Relaxed structures: P4132 Nb3Al2C(100) on P42/mnm IrO2(110)

2 cells of Nb3Al2C(100) on 5 of IrO2(110), with [010] along [1-11]; the film is strained by −0.2% and −0.2% in the plane and +0.2% along its normal. The learned potential PET-MAD placed the film on the substrate, for up to three pairs of terminations. DFT then relaxed up to 6 Å on each side of the interface, with the rest of the substrate held and the rest of the film rigid, and the same atoms of each slab alone.

The interface (28 Al, 14 C, 40 Ir, 42 Nb and 80 O atoms), relaxed in r2SCAN+rVV10:
204
Lattice="3.1588 6.3217 0 -12.6354 6.3217 0 0 0 38.4" pbc="T T F"
O 0 0.019 7.084
O -9.477 6.34 7.084
O -6.318 6.34 7.084
O -3.159 6.34 7.084
O 0 6.34 7.084
O -1.579 1.975 8.197
O -7.897 4.38 8.192
O -4.738 4.38 8.192
O -1.579 4.38 8.192
O 1.58 4.38 8.192
Ir -11.056 6.339 8.232
Ir -7.897 6.339 8.232
Ir -4.738 6.339 8.232
Ir -1.579 6.339 8.232
Ir 1.58 6.339 8.232
O -11.056 8.297 8.197
O -7.897 8.297 8.197
O -4.738 8.297 8.197
O -1.579 8.297 8.197
O -7.897 10.702 8.192
Ir -6.318 3.179 8.317
Ir -3.159 3.179 8.317
Ir 0 3.179 8.317
Ir -9.477 9.5 8.317
Ir -6.318 9.5 8.317
O -0.001 0.012 9.483
O -9.477 6.334 9.483
O -6.318 6.334 9.483
O -3.159 6.334 9.483
O -0.001 6.334 9.483
O -3.159 3.142 10.234
O 0 3.142 10.234
O -9.477 9.464 10.234
O -6.318 9.464 10.234
O -3.159 9.464 10.234
O -1.58 1.211 11.429
Ir -4.739 3.159 11.432
Ir -1.58 3.159 11.432
Ir 1.579 3.159 11.432
O -7.897 5.105 11.421
O -4.738 5.105 11.421
O -1.579 5.105 11.421
O 1.58 5.105 11.421
Ir -9.476 6.32 11.427
Ir -6.317 6.32 11.427
Ir -3.159 6.32 11.427
Ir 0 6.32 11.427
Ir 3.159 6.32 11.427
O -11.057 7.533 11.429
O -7.898 7.533 11.429
O -4.739 7.533 11.429
O -1.58 7.533 11.429
Ir -7.897 9.48 11.432
Ir -4.738 9.48 11.432
O -7.897 11.427 11.421
O -6.318 3.161 12.652
O -3.159 3.161 12.652
O 0 3.161 12.652
O -9.477 9.483 12.652
O -6.318 9.483 12.652
O 0 0 13.395
O -9.476 6.322 13.395
O -6.318 6.322 13.395
O -3.159 6.322 13.395
O 0 6.322 13.395
O -1.594 1.94 14.617
Ir -6.318 3.161 14.583
Ir -3.173 3.157 14.6
Ir -0.009 3.156 14.587
O -7.902 4.378 14.617
O -4.744 4.372 14.592
O -1.587 4.364 14.604
O 1.578 4.362 14.605
Ir -11.048 6.324 14.627
Ir -7.899 6.332 14.617
Ir -4.739 6.324 14.611
Ir -1.579 6.311 14.628
Ir 1.571 6.308 14.622
O -11.064 8.271 14.621
O -7.903 8.275 14.586
O -4.739 8.273 14.604
O -1.586 8.263 14.602
Ir -9.473 9.483 14.608
Ir -6.328 9.481 14.589
O -7.892 10.696 14.6
O -3.163 6.278 15.84
O -6.316 6.387 15.819
O -9.476 12.567 15.833
O -0.001 6.239 15.856
O -9.467 6.404 15.86
O -0.023 3.149 16.532
O -6.379 9.409 16.537
O -3.167 9.47 16.514
O -3.207 3.219 16.558
O -9.443 9.511 16.572
O -7.932 5.091 17.637
O -1.601 7.491 17.614
O -1.571 1.235 17.664
Ir -1.613 3.235 17.727
Ir 1.577 3.197 17.698
Ir -4.788 9.409 17.652
Ir -4.782 3.081 17.756
O -4.713 5.061 17.846
Ir -7.892 9.491 17.827
O -7.897 11.43 17.799
Ir -12.588 6.34 17.86
Ir -6.314 6.26 17.884
Ir -3.113 6.297 17.938
Ir -0.026 6.384 17.933
O -11.01 7.552 17.941
Ir -9.481 6.271 17.99
O -4.751 7.502 17.973
O -1.548 5.134 18.073
O 1.566 5.122 18.095
O -7.872 7.52 18.177
O -0.018 3.123 18.956
O -6.24 9.332 19.139
O -3.26 3.239 19.178
O -3.246 9.329 19.153
O -9.475 9.634 19.176
Nb -1.368 1.377 19.727
Nb -7.731 4.696 19.668
Al -4.084 7.755 19.737
Al 2.329 4.894 19.793
Nb -4.569 5.001 19.887
C -0.294 6.688 19.954
Nb -10.836 7.99 20.007
Nb -7.052 7.335 20.234
Nb -0.95 3.998 20.624
Al -3.677 2.313 20.77
Al -10.006 5.575 20.769
C -8.943 7.465 20.977
C -6.331 5.388 21.128
C 0.008 2.121 21.271
Nb -2.258 6.548 21.264
Nb -8.817 9.644 21.46
Al -5.881 9.477 21.65
Nb -6.142 3.18 21.731
Al 0.535 6.205 21.715
Nb -12.442 6.315 21.844
Nb -5.051 6.732 22.342
Nb 1.234 3.517 22.42
Al -3.388 4.261 22.508
Al -9.816 7.388 22.768
Nb -7.726 5.406 22.861
Nb -1.405 2.207 22.98
C -3.177 7.669 22.962
C -9.516 10.844 23.076
Al -1.026 5.03 23.409
Al -7.291 8.21 23.417
Nb -1.097 7.992 23.554
Nb -7.393 11.119 23.591
Nb 1.786 5.821 24.237
Nb -4.517 9.015 24.192
Al -5.295 4.368 24.325
Al -11.686 7.53 24.444
C -8.681 4.565 24.738
Nb -3.232 6.368 24.736
C -2.419 1.378 24.754
Nb -9.544 9.507 24.793
Al 0.241 3.579 25.168
Al -6.076 6.74 25.168
Nb -2.68 3.494 25.349
Nb -8.998 6.655 25.349
Nb -0.541 6.381 25.983
Nb -6.859 9.542 25.983
Al -2.226 8.764 26.148
Al -8.543 11.924 26.148
Nb -1.085 1.358 26.543
Nb -7.403 4.519 26.543
C -2.395 5.335 26.556
C -8.713 8.496 26.556
Al 1.714 4.812 26.945
Al -4.604 7.973 26.945
Nb -4.511 5.056 27.117
Nb -10.829 8.217 27.117
Nb -1.078 4.036 27.757
Nb -7.395 7.197 27.757
Al -3.469 2.352 27.942
Al -9.787 5.513 27.942
C -0.019 2.164 28.313
C -6.336 5.325 28.313
Nb -2.363 6.666 28.343
Nb -8.681 9.827 28.343
Al 0.48 6.308 28.736
Al -5.837 9.469 28.736
Nb -6.068 3.193 28.832
Nb -12.385 6.354 28.832
Nb 1.329 3.481 29.527
Nb -4.988 6.642 29.527
Al -3.361 4.259 29.782
Al -9.678 7.42 29.782
Nb -1.395 2.184 29.932
Nb -7.713 5.345 29.932
C -3.179 7.673 30.178
C -9.496 10.834 30.178
Al -0.84 5.02 30.554
Nb -1.164 7.989 30.615
Al -7.157 8.181 30.554
Nb -7.482 11.15 30.615
Nb 1.866 5.888 31.147
Nb -4.451 9.049 31.147
Al -5.466 4.405 31.368
Al -11.784 7.566 31.368

The strained slab of P4132 Nb3Al2C(100) alone (28 Al, 14 C and 42 Nb atoms), relaxed in r2SCAN+rVV10:
84
Lattice="3.1588 6.3217 0 -12.6354 6.3217 0 0 0 25.6" pbc="T T F"
Nb -1.147 1.283 6.985
Nb -7.606 4.548 7.023
C -8.849 8.495 6.972
Al -4.542 7.976 7.14
Al 1.823 4.779 7.185
Nb -4.717 5.214 7.285
Nb -10.818 8.226 7.291
C -2.819 4.616 7.617
Nb -0.905 3.957 7.827
Nb -7.494 7.237 7.793
Al -3.461 2.507 7.915
Al -9.884 5.533 8.115
C 0.003 2.111 8.483
C -6.443 5.372 8.497
Nb -2.481 6.597 8.593
Nb -8.709 9.793 8.634
Al 0.424 6.319 8.849
Al -5.865 9.444 8.922
Nb -6.093 3.205 9.006
Nb -12.39 6.327 9.07
Nb 1.277 3.395 9.702
Nb -5.111 6.622 9.707
Al -3.389 4.244 9.832
Al -9.695 7.385 9.908
Nb -1.378 2.164 10.251
Nb -7.721 5.347 10.279
C -3.225 7.712 10.255
C -9.558 10.851 10.318
Al -0.986 5.027 10.628
Al -7.33 8.196 10.653
Nb -1.072 7.985 10.81
Nb -7.409 11.13 10.882
Nb 1.78 5.814 11.491
Nb -4.51 8.973 11.485
Al -5.296 4.344 11.637
Al -11.626 7.502 11.668
C -2.425 1.363 12.043
Nb -3.205 6.338 12.008
C -8.733 4.51 12.053
Nb -9.539 9.501 12.06
Al 0.234 3.557 12.444
Al -6.084 6.718 12.444
Nb -2.688 3.473 12.624
Nb -9.005 6.634 12.624
Nb -0.549 6.36 13.258
Nb -6.866 9.521 13.258
Al -2.234 8.742 13.424
Al -8.551 11.903 13.424
Nb -1.093 1.336 13.819
Nb -7.411 4.497 13.819
C -2.402 5.314 13.832
C -8.72 8.475 13.832
Al 1.707 4.79 14.221
Al -4.611 7.951 14.221
Nb -4.519 5.035 14.392
Nb -10.837 8.196 14.392
Nb -1.085 4.015 15.033
Nb -7.403 7.176 15.033
Al -3.477 2.331 15.218
Al -9.794 5.492 15.218
C -0.026 2.143 15.588
C -6.344 5.304 15.588
Nb -2.371 6.645 15.619
Nb -8.689 9.806 15.619
Al 0.473 6.286 16.012
Al -5.845 9.447 16.012
Nb -6.075 3.172 16.108
Nb -12.393 6.333 16.108
Nb 1.322 3.459 16.802
Nb -4.996 6.62 16.802
Al -3.368 4.238 17.057
Al -9.686 7.399 17.057
Nb -1.403 2.163 17.208
Nb -7.721 5.324 17.208
C -3.187 7.652 17.454
C -9.504 10.813 17.454
Al -0.847 4.999 17.829
Al -7.165 8.16 17.829
Nb -1.172 7.967 17.891
Nb -7.489 11.128 17.891
Nb 1.859 5.867 18.422
Nb -4.459 9.027 18.422
Al -5.474 4.383 18.643
Al -11.792 7.544 18.643

The interface (28 Al, 14 C, 40 Ir, 42 Nb and 80 O atoms), relaxed in r2SCAN+rVV10:
204
Lattice="3.1588 6.3217 0 -12.6354 6.3217 0 0 0 38.4" pbc="T T F"
O 0 0.019 7.128
O -9.477 6.34 7.128
O -6.318 6.34 7.128
O -3.159 6.34 7.128
O 0 6.34 7.128
O -1.579 1.975 8.241
O -7.897 4.38 8.236
O -4.738 4.38 8.236
O -1.579 4.38 8.236
O 1.58 4.38 8.236
O -11.056 8.297 8.241
O -7.897 8.297 8.241
O -4.738 8.297 8.241
O -1.579 8.297 8.241
O -7.897 10.702 8.236
Ir -11.056 6.339 8.276
Ir -7.897 6.339 8.276
Ir -4.738 6.339 8.276
Ir -1.579 6.339 8.276
Ir 1.58 6.339 8.276
Ir -6.318 3.179 8.361
Ir -3.159 3.179 8.361
Ir 0 3.179 8.361
Ir -9.477 9.5 8.361
Ir -6.318 9.5 8.361
O -0.001 0.012 9.527
O -9.477 6.334 9.527
O -6.318 6.334 9.527
O -3.159 6.334 9.527
O -0.001 6.334 9.527
O -3.159 3.142 10.278
O 0 3.142 10.278
O -9.477 9.464 10.278
O -6.318 9.464 10.278
O -3.159 9.464 10.278
O -1.58 1.211 11.473
Ir -4.739 3.159 11.476
Ir -1.58 3.159 11.476
Ir 1.579 3.159 11.476
O -7.897 5.105 11.465
O -4.738 5.105 11.465
O -1.579 5.105 11.465
O 1.58 5.105 11.465
Ir -9.476 6.32 11.471
Ir -6.317 6.32 11.471
Ir -3.159 6.32 11.471
Ir 0 6.32 11.471
Ir 3.159 6.32 11.471
O -11.057 7.533 11.473
O -7.898 7.533 11.473
O -4.739 7.533 11.473
O -1.58 7.533 11.473
Ir -7.897 9.48 11.476
Ir -4.738 9.48 11.476
O -7.897 11.427 11.465
O -6.318 3.161 12.696
O -3.159 3.161 12.696
O 0 3.161 12.696
O -9.477 9.483 12.696
O -6.318 9.483 12.696
O 0 0 13.439
O -9.476 6.322 13.439
O -6.318 6.322 13.439
O -3.159 6.322 13.439
O 0 6.322 13.439
O -1.581 1.944 14.636
Ir 0.002 3.149 14.621
Ir -6.308 3.162 14.644
Ir -3.159 3.161 14.634
O -7.891 4.365 14.64
O -4.73 4.371 14.617
O -1.568 4.373 14.647
Ir -4.733 6.321 14.641
O -11.05 8.263 14.649
O -1.575 8.277 14.641
Ir -9.465 9.481 14.642
Ir -6.311 9.483 14.646
O 1.58 4.366 14.655
Ir -11.064 6.315 14.686
Ir -7.912 6.312 14.653
Ir -1.563 6.331 14.664
Ir 1.58 6.318 14.679
O -7.896 8.265 14.654
O -4.735 8.271 14.659
O -7.891 10.692 14.656
O -6.331 6.267 15.805
O -9.497 6.212 15.92
O -3.14 6.338 15.857
O 0.004 6.401 15.905
O -9.483 12.617 15.918
O -0.004 3.058 16.535
O -6.269 3.165 16.604
O -3.179 3.151 16.567
O -9.443 9.504 16.587
O -6.283 9.565 16.603
O -4.735 5.196 17.595
O -4.787 7.551 17.647
Ir -1.591 3.13 17.724
O -7.931 7.503 17.696
Ir -11.04 9.311 17.717
Ir -4.683 3.303 17.8
O -1.604 5.155 17.776
Ir -6.345 6.305 17.816
O -11.082 7.396 17.794
Ir -7.873 9.506 17.799
Ir -4.696 9.501 17.795
O 1.521 5.059 17.85
Ir -3.206 6.401 17.907
Ir -9.495 6.267 18.066
Ir -0.011 6.342 18.098
Ir 3.127 6.269 18.105
O -7.856 5.079 18.163
O -1.573 7.661 18.247
O -1.57 1.225 18.27
O -7.896 11.368 18.414
O -0.021 3.094 18.922
O -9.452 9.227 19.135
O -6.28 9.346 19.102
O -6.219 3.269 19.21
O -3.094 3.478 19.197
Al -1.845 4.95 19.589
Al -8.203 7.773 19.569
Nb -5.172 7.487 19.724
Nb 1.292 4.569 19.825
Al -2.322 8.031 19.925
Nb -7.092 5.062 20.178
Nb -0.677 1.64 20.319
Al -8.586 11.796 20.284
C -5.336 5.756 20.983
C 1.006 2.776 21.119
Al -3.148 3.147 21.117
Nb -0.162 6.627 21.108
Nb -6.524 9.796 21.123
Al -9.45 6.34 21.314
Nb -3.281 6.148 21.528
Nb -9.506 9.341 21.469
Nb -0.474 4.048 22.145
Nb -6.746 7.209 22.133
Al -4.152 8.871 22.15
Al 2.161 5.729 22.248
C -1.422 5.952 22.728
Nb -11.669 7.74 22.75
C -7.722 9.089 22.746
Nb -5.365 4.599 22.792
Al -1.884 1.771 23.043
Al -8.178 4.891 23.06
Nb -1.652 8.08 23.162
Nb -7.965 11.207 23.238
Nb -2.684 4.575 23.916
Nb -8.996 7.742 23.909
Al -4.362 6.992 24.062
Al -10.671 10.134 24.076
C -4.507 3.503 24.485
Nb -0.045 5.888 24.457
C -10.836 6.672 24.494
Nb -6.355 9.046 24.468
Al -0.408 3.006 24.844
Al -6.727 6.167 24.848
Nb 2.831 6.406 25.031
Nb -3.477 9.559 25.033
Nb -3.198 2.219 25.681
Nb -9.515 5.38 25.681
Al -2.427 6.85 25.861
Al -8.745 10.011 25.861
C 1.002 6.675 26.25
C -5.315 9.836 26.25
Nb -4.496 4.841 26.251
Nb -10.813 8.002 26.251
Al -1.634 4.48 26.636
Al -7.952 7.64 26.636
Nb 1.286 4.568 26.804
Nb -5.032 7.728 26.804
Nb -0.859 1.685 27.425
Nb -7.177 4.846 27.425
Al -2.303 8.763 27.631
Al -8.62 11.924 27.631
C 1.018 2.76 27.99
C -5.3 5.921 27.99
Nb -0.318 6.719 28.029
Nb -6.635 9.88 28.029
Al -3.095 3.224 28.415
Al -9.412 6.385 28.415
Nb -3.161 6.142 28.618
Nb -9.479 9.303 28.618
Nb -0.323 4.022 29.231
Nb -6.64 7.183 29.231
Al 2.088 5.714 29.369
Al -4.229 8.875 29.369
Nb -5.317 4.543 29.665
Nb -11.635 7.704 29.665
C -1.365 5.905 29.835
C -7.683 9.066 29.835
Al -1.815 1.825 30.231
Al -8.133 4.986 30.231
Nb -1.628 8.052 30.499
Nb -7.946 11.213 30.499
Nb -2.723 4.659 31.029
Nb -9.04 7.819 31.029
Al 1.854 3.732 31.145
Al -4.464 6.893 31.145
C -4.413 3.576 31.314
Nb 0.074 5.951 31.282
C -10.731 6.737 31.314
Nb -6.244 9.112 31.282

The strained slab of P4132 Nb3Al2C(100) alone (28 Al, 14 C and 42 Nb atoms), relaxed in r2SCAN+rVV10:
84
Lattice="3.1588 6.3217 0 -12.6354 6.3217 0 0 0 25.6" pbc="T T F"
Al -1.57 4.553 6.937
Al -7.888 7.714 6.937
Nb 1.106 4.577 7.198
Nb -5.212 7.738 7.198
Nb -0.87 1.743 7.707
Nb -7.188 4.904 7.707
Al -2.519 8.667 7.796
Al -8.836 11.828 7.796
C 0.931 2.679 8.147
C -5.386 5.84 8.147
Nb -0.349 6.684 8.371
Nb -6.666 9.845 8.371
Al -3.189 3.221 8.554
Al -9.507 6.382 8.554
Nb -3.316 6.119 8.796
Nb -9.634 9.28 8.796
Nb -0.356 3.994 9.521
Nb -6.674 7.155 9.521
Al 2.001 5.709 9.605
Al -4.316 8.87 9.605
Nb -5.416 4.539 9.975
C -1.428 5.844 9.994
Nb -11.733 7.7 9.975
C -7.746 9.005 9.994
Al -1.951 1.762 10.394
Al -8.269 4.923 10.394
Nb -1.73 7.981 10.557
Nb -8.048 11.142 10.557
Nb -2.732 4.556 11.22
Nb -9.05 7.717 11.22
Al -4.403 6.932 11.388
Al -10.721 10.092 11.388
C -4.58 3.497 11.768
Nb -0.093 5.856 11.791
C -10.897 6.657 11.768
Nb -6.411 9.017 11.791
Al -0.456 2.977 12.187
Al -6.774 6.138 12.187
Nb 2.784 6.378 12.342
Nb -3.533 9.538 12.342
Nb -3.251 2.201 12.996
Nb -9.569 5.362 12.996
Al -2.48 6.833 13.176
Al -8.798 9.993 13.176
Nb -4.549 4.823 13.565
C 0.949 6.657 13.564
Nb -10.867 7.984 13.565
C -5.369 9.818 13.564
Al -1.688 4.462 13.95
Al -8.005 7.623 13.95
Nb 1.232 4.55 14.118
Nb -5.085 7.711 14.118
Nb -0.912 1.667 14.74
Nb -7.23 4.828 14.74
Al -2.356 8.745 14.946
Al -8.674 11.906 14.946
C 0.964 2.742 15.305
C -5.353 5.903 15.305
Nb -0.371 6.701 15.344
Nb -6.689 9.862 15.344
Al -3.148 3.207 15.73
Al -9.466 6.367 15.73
Nb -3.214 6.124 15.933
Nb -9.532 9.285 15.933
Nb -0.376 4.004 16.546
Nb -6.694 7.165 16.546
Al 2.035 5.697 16.684
Al -4.283 8.857 16.684
Nb -5.37 4.525 16.979
Nb -11.688 7.686 16.979
C -1.419 5.887 17.149
C -7.736 9.048 17.149
Al -1.868 1.807 17.546
Al -8.186 4.968 17.546
Nb -1.681 8.034 17.813
Nb -7.999 11.195 17.813
Nb -2.776 4.641 18.344
Nb -9.093 7.802 18.344
Al 1.8 3.714 18.46
Al -4.517 6.875 18.46
C -4.466 3.558 18.628
Nb 0.021 5.933 18.597
C -10.784 6.719 18.628
Nb -6.297 9.094 18.597

The interface (28 Al, 14 C, 40 Ir, 42 Nb and 80 O atoms), relaxed in r2SCAN+rVV10:
204
Lattice="3.1588 6.3217 0 -12.6354 6.3217 0 0 0 38.4" pbc="T T F"
O 0 0.019 7.16
O -9.477 6.34 7.16
O -6.318 6.34 7.16
O -3.159 6.34 7.16
O 0 6.34 7.16
O -1.579 1.975 8.273
O -7.897 4.38 8.268
O -4.738 4.38 8.268
O -1.579 4.38 8.268
O 1.58 4.38 8.268
Ir -11.056 6.339 8.308
Ir -7.897 6.339 8.308
Ir -4.738 6.339 8.308
Ir -1.579 6.339 8.308
Ir 1.58 6.339 8.308
O -11.056 8.297 8.273
O -7.897 8.297 8.273
O -4.738 8.297 8.273
O -1.579 8.297 8.273
O -7.897 10.702 8.268
Ir -6.318 3.179 8.393
Ir -3.159 3.179 8.393
Ir 0 3.179 8.393
Ir -9.477 9.5 8.393
Ir -6.318 9.5 8.393
O -0.001 0.012 9.559
O -9.477 6.334 9.559
O -6.318 6.334 9.559
O -3.159 6.334 9.559
O -0.001 6.334 9.559
O -3.159 3.142 10.31
O 0 3.142 10.31
O -9.477 9.464 10.31
O -6.318 9.464 10.31
O -3.159 9.464 10.31
O -1.58 1.211 11.505
Ir -4.739 3.159 11.508
Ir -1.58 3.159 11.508
Ir 1.579 3.159 11.508
O -7.897 5.105 11.497
O -4.738 5.105 11.497
O -1.579 5.105 11.497
O 1.58 5.105 11.497
Ir -9.476 6.32 11.503
Ir -6.317 6.32 11.503
Ir -3.159 6.32 11.503
Ir 0 6.32 11.503
Ir 3.159 6.32 11.503
O -11.057 7.533 11.505
O -7.898 7.533 11.505
O -4.739 7.533 11.505
O -1.58 7.533 11.505
Ir -7.897 9.48 11.508
Ir -4.738 9.48 11.508
O -7.897 11.427 11.497
O -6.318 3.161 12.728
O -3.159 3.161 12.728
O 0 3.161 12.728
O -9.477 9.483 12.728
O -6.318 9.483 12.728
O 0 0 13.471
O -9.476 6.322 13.471
O -6.318 6.322 13.471
O -3.159 6.322 13.471
O 0 6.322 13.471
Ir -6.309 9.483 14.645
O -1.57 1.947 14.706
Ir -6.301 3.166 14.659
Ir -3.137 3.17 14.68
Ir 0.005 3.165 14.691
O -7.883 4.372 14.664
O -4.72 4.374 14.668
O -1.569 4.382 14.671
O 1.581 4.369 14.671
Ir -11.066 6.314 14.697
Ir -7.888 6.321 14.711
Ir -4.734 6.318 14.692
Ir -1.589 6.33 14.683
Ir 1.587 6.318 14.696
O -11.066 8.265 14.693
O -7.897 8.272 14.674
O -4.729 8.27 14.676
O -1.565 8.281 14.686
Ir -9.486 9.478 14.672
O -7.899 10.686 14.674
O -9.51 6.282 15.903
O -3.177 6.338 15.897
O -0.011 6.288 15.879
O -9.471 12.579 15.95
O -6.274 6.292 15.951
O -6.266 3.225 16.588
O -3.1 3.28 16.635
O -9.513 9.503 16.615
O -6.292 9.517 16.561
O 0.023 3.252 16.674
O -7.88 7.516 17.586
O -1.573 1.289 17.727
Ir -7.875 9.435 17.726
Ir -4.707 9.462 17.722
Ir -4.69 3.263 17.807
O -7.903 5.146 17.792
O -11.079 7.561 17.754
O -1.586 7.602 17.834
Ir 1.584 3.167 17.883
Ir -1.548 3.313 17.886
Ir -9.484 6.42 17.904
Ir -0.02 6.359 17.891
O -1.576 5.211 17.957
Ir -3.182 6.354 18.03
Ir -0.022 0.09 18.098
O 1.562 5.148 18.074
Ir -6.366 6.344 18.126
O -4.78 7.553 18.152
O -7.898 11.439 18.212
O -4.717 5.145 18.431
O -6.315 9.375 19
O -3.085 9.339 19.108
O -9.353 9.55 19.096
O -3.189 3.29 19.179
O 0.024 3.446 19.291
Nb -2.255 1.49 19.715
Nb -8.51 4.756 19.745
Al -2.184 7.72 19.758
Al -8.452 10.997 19.907
C -9.232 6.637 20.047
Nb 1.302 4.993 20.14
Nb -5.127 8.056 20.216
Nb -3.886 5.422 20.455
Al 0.267 0.665 20.628
Al -6.093 3.767 20.779
Nb -9.826 8.502 20.801
Nb -0.678 3.293 21.346
Nb -7.213 6.583 21.322
C -2.295 4.558 21.355
Al -0.88 6.166 21.474
Al -7.222 9.382 21.657
Nb -3.663 2.814 21.939
C 1.41 3.583 21.866
C -5.023 6.668 21.859
Nb -9.979 5.883 22.014
Al 1.476 7.036 22.341
Al -4.867 10.16 22.394
Nb -3.191 7.803 22.495
Nb -9.445 10.977 22.498
Nb -11.551 8.067 23.145
Nb -5.293 4.933 23.169
Al -2.315 5.013 23.38
Al -8.673 8.134 23.365
C -4.994 2.768 23.702
Nb 0.549 4.601 23.715
C -11.316 5.962 23.745
Nb -5.822 7.761 23.706
Al -1.523 2.603 24.118
Al -7.859 5.772 24.113
Nb -0.773 7.232 24.236
Nb -7.117 10.415 24.319
Nb 2.652 6.231 24.934
Nb -3.66 9.389 24.933
Al -3.569 6.457 25.106
Al -9.886 9.618 25.106
Nb -3.934 3.595 25.495
C 0.552 5.937 25.494
Nb -10.252 6.756 25.495
C -5.766 9.097 25.494
Al 0.377 2.505 25.883
Al -5.941 5.666 25.883
Nb -1.31 4.895 26.062
Nb -7.628 8.056 26.062
Nb -2.329 1.459 26.668
Nb -8.647 4.62 26.668
Al -2.11 7.696 26.878
Al -8.428 10.856 26.878
C -2.589 3.599 27.253
Nb 1.351 4.889 27.285
C -8.907 6.76 27.253
Nb -4.967 8.05 27.285
Al 0.262 0.581 27.667
Al -6.056 3.741 27.667
Nb -3.687 5.44 27.852
Nb -10.005 8.601 27.852
Nb -0.765 3.287 28.445
Nb -7.083 6.447 28.445
Al -0.87 6.222 28.633
Al -7.188 9.383 28.633
Nb -3.629 2.747 28.955
Nb -9.947 5.908 28.955
C 1.351 3.498 29.112
C -4.966 6.659 29.112
Al 1.508 6.99 29.448
Al -4.81 10.151 29.448
Nb -3.127 7.798 29.608
Nb -9.445 10.959 29.608
Nb -5.259 4.722 30.25
Nb -11.577 7.883 30.25
Al -2.333 5.106 30.498
Al -8.65 8.266 30.498
Nb 0.447 4.643 30.578
Nb -5.871 7.804 30.578
C -4.915 2.708 30.754
C -11.233 5.869 30.754
Al -1.477 2.638 31.166
Al -7.795 5.799 31.166
Nb -0.741 7.419 31.254
Nb -7.059 10.58 31.254

The strained slab of P4132 Nb3Al2C(100) alone (28 Al, 14 C and 42 Nb atoms), relaxed in r2SCAN+rVV10:
84
Lattice="3.1588 6.3217 0 -12.6354 6.3217 0 0 0 25.6" pbc="T T F"
Nb -2.428 1.53 7.029
Nb -8.746 4.691 7.029
Al -2.146 7.705 7.093
Al -8.463 10.865 7.093
C -2.648 3.436 7.486
C -8.966 6.597 7.486
Nb 1.438 4.973 7.722
Nb -4.879 8.134 7.722
Al 0.236 0.716 7.781
Al -6.081 3.877 7.781
Nb -3.431 5.295 8.053
Nb -9.749 8.455 8.053
Nb -0.769 3.356 8.637
Nb -7.087 6.517 8.637
Al -0.831 6.229 8.828
Al -7.149 9.389 8.828
C 1.393 3.49 9.144
C -4.924 6.651 9.144
Nb -3.64 2.723 9.315
Nb -9.958 5.884 9.315
Al 1.547 7.031 9.648
Al -4.77 10.192 9.648
Nb -3.09 7.771 9.835
Nb -9.408 10.932 9.835
Nb -5.184 4.934 10.41
Nb -11.502 8.095 10.41
Al -2.278 4.996 10.619
Al -8.596 8.157 10.619
C -4.99 2.807 11.032
Nb 0.574 4.623 10.994
C -11.308 5.968 11.032
Nb -5.743 7.784 10.994
Al -1.496 2.624 11.399
Al -7.813 5.785 11.399
Nb -0.743 7.253 11.6
Nb -7.06 10.414 11.6
Nb 2.696 6.234 12.262
Nb -3.621 9.395 12.262
Al -3.532 6.453 12.408
Al -9.85 9.614 12.408
Nb -3.897 3.591 12.797
C 0.588 5.933 12.796
Nb -10.215 6.752 12.797
C -5.729 9.093 12.796
Al 0.413 2.501 13.184
Al -5.904 5.662 13.184
Nb -1.273 4.891 13.364
Nb -7.591 8.052 13.364
Nb -2.292 1.455 13.97
Nb -8.61 4.616 13.97
Al -2.073 7.691 14.18
Al -8.391 10.852 14.18
C -2.552 3.595 14.555
Nb 1.388 4.885 14.587
C -8.87 6.756 14.555
Nb -4.93 8.046 14.587
Al -6.019 3.737 14.969
Al -12.337 6.898 14.969
Nb -3.65 5.436 15.154
Nb -9.968 8.597 15.154
Nb -0.728 3.283 15.747
Nb -7.046 6.444 15.747
Al -0.833 6.218 15.935
Al -7.151 9.379 15.935
Nb -3.593 2.743 16.257
Nb -9.91 5.904 16.257
C 1.388 3.494 16.414
C -4.93 6.655 16.414
Al 1.544 6.986 16.75
Al -4.773 10.147 16.75
Nb -3.09 7.794 16.91
Nb -9.408 10.955 16.91
Nb -5.222 4.718 17.552
Nb -11.54 7.879 17.552
Al -2.296 5.102 17.799
Al -8.614 8.262 17.799
Nb 0.484 4.639 17.879
Nb -5.834 7.8 17.879
C -4.878 2.704 18.056
C -11.196 5.865 18.056
Al -1.44 2.634 18.468
Al -7.758 5.795 18.468
Nb -0.704 7.415 18.556
Nb -7.022 10.576 18.556
